Relaxed crystal structures

Ag2VO2(PO4) (C2/m), relaxed in PBE:
{"group": "C2/m", "cell": {"a": 12.872, "b": 6.305, "c": 6.424, "beta": 87.39}, "sites": [["Ag", "8j", 0.1377, 0.243, 0.125], ["V", "4i", 0.391, 0, 0.4007], ["P", "4i", 0.1538, 0, 0.6567], ["O", "4i", 0.103, 0, 0.8792], ["O", "4i", 0.2752, 0, 0.6649], ["O", "4i", 0.3162, 0, 0.2007], ["O", "4i", 0.486, 0, 0.7044], ["O", "8j", 0.118, 0.1976, 0.533]]}

Cu2P2O7 (C2/m), relaxed in PBE:
{"group": "C2/m", "cell": {"a": 7.236, "b": 8.239, "c": 4.7, "beta": 112.03}, "sites": [["Cu", "4h", 0, 0.3113, 0.5], ["P", "4i", 0.1926, 0, 0.9118], ["O", "2a", 0, 0, 0], ["O", "4i", 0.3748, 0, 0.2261], ["O", "8j", 0.1948, 0.1543, 0.7344]]}

CuPO3 (R32), relaxed in PBE:
{"group": "R32", "cell": {"a": 13.462, "c": 10.732}, "sites": [["Cu", "9e", 0.405, 0, 0.5], ["P", "9d", 0.1281, 0, 0], ["O", "9d", 0.8912, 0, 0], ["O", "18f", 0.1815, -0.0049, 0.1216]]}

AgPO3 (R32), relaxed in PBE:
{"group": "R32", "cell": {"a": 14.427, "c": 10.528}, "sites": [["Ag", "9e", 0.4118, 0, 0.5], ["P", "9d", 0.1198, 0, 0], ["O", "9d", 0.8983, 0, 0], ["O", "18f", 0.1703, -0.004, 0.1237]]}

AgPO3 (I4122), relaxed in PBE:
{"group": "I4_122", "cell": {"a": 11.526, "c": 9.624}, "sites": [["Ag", "8e", -0.088, 0.088, 0], ["P", "8d", 0.174, 0.174, 0], ["O", "8f", 0.2279, 0.25, 0.125], ["O", "16g", 0.0489, 0.2073, -0.0259]]}

AgPO3 (I-4m2), relaxed in PBE:
{"group": "I-4m2", "cell": {"a": 13.904, "c": 5.944}, "sites": [["Ag", "8h", 0.2752, 0.7752, 0.25], ["P", "8g", 0.1071, 0.1071, 0], ["O", "8i", 0, 0.112, 0.1058], ["O", "16j", 0.1754, 0.1152, 0.1962]]}

CuPO3 (I-4m2), relaxed in PBE:
{"group": "I-4m2", "cell": {"a": 13.26, "c": 5.532}, "sites": [["Cu", "8h", 0.2768, 0.7768, 0.25], ["P", "8g", 0.1122, 0.1122, 0], ["O", "8i", 0, 0.1171, 0.1134], ["O", "16j", 0.184, 0.1206, 0.2107]]}

AgAuP2O6 (Cm), relaxed in PBE:
{"group": "Cm", "cell": {"a": 15.453, "b": 13.896, "c": 5.756, "beta": 116.24}, "sites": [["Au", "4b", 0.275, 0.2237, 0.525], ["Ag", "4b", 0.7264, 0.2285, 0.9695], ["P", "4b", 0.1051, 0.1079, 0.1024], ["P", "4b", 0.8908, 0.1066, 0.8872], ["O", "4b", 0.0014, 0.1122, 0.1074], ["O", "2a", 0.1083, 0, 0.0019], ["O", "2a", 0.8843, 0, 0.7673], ["O", "4b", 0.1786, 0.1146, 0.3861], ["O", "4b", 0.1094, 0.1759, 0.906], ["O", "4b", 0.8275, 0.1158, 0.0213], ["O", "4b", 0.8791, 0.1745, 0.6675]]}

AgAuP2O6 (C2), relaxed in PBE:
{"group": "C2", "cell": {"a": 17.267, "b": 6.197, "c": 9.405, "beta": 120.93}, "sites": [["Au", "4c", 0.7177, 0.087, 0.2828], ["Ag", "4c", 0.8015, 0.6651, 0.4294], ["P", "4c", 0.9247, 0.1189, 0.5341], ["P", "4c", 0.5823, 0.7116, 0.1694], ["O", "4c", 0.8381, 0.2472, 0.4169], ["O", "4c", 0.5963, 0.9451, 0.1347], ["O", "4c", 0.9225, -0.1214, 0.5319], ["O", "4c", 0.6592, 0.5548, 0.2378], ["O", "4c", 0.9642, 0.2185, 0.7177], ["O", "2b", 0, 0.2168, 0.5], ["O", "2a", 0, 0.1154, 0]]}

InPO3 (P-43m), relaxed in PBE:
{"group": "P-43m", "cell": {"a": 8.375}, "sites": [["In", "4e", 0.1689, 0.1689, 0.1689], ["P", "1a", 0, 0, 0], ["P", "3d", 0.5, 0, 0], ["O", "12i", 0.1106, 0.1106, 0.4002]]}

InPO4 (I-4), relaxed in PBE:
{"group": "I-4", "cell": {"a": 5.287, "c": 7.782}, "sites": [["P", "2a", 0, 0, 0], ["In", "2c", 0, 0.5, 0.25], ["O", "8g", 0.1394, 0.2009, 0.1107]]}
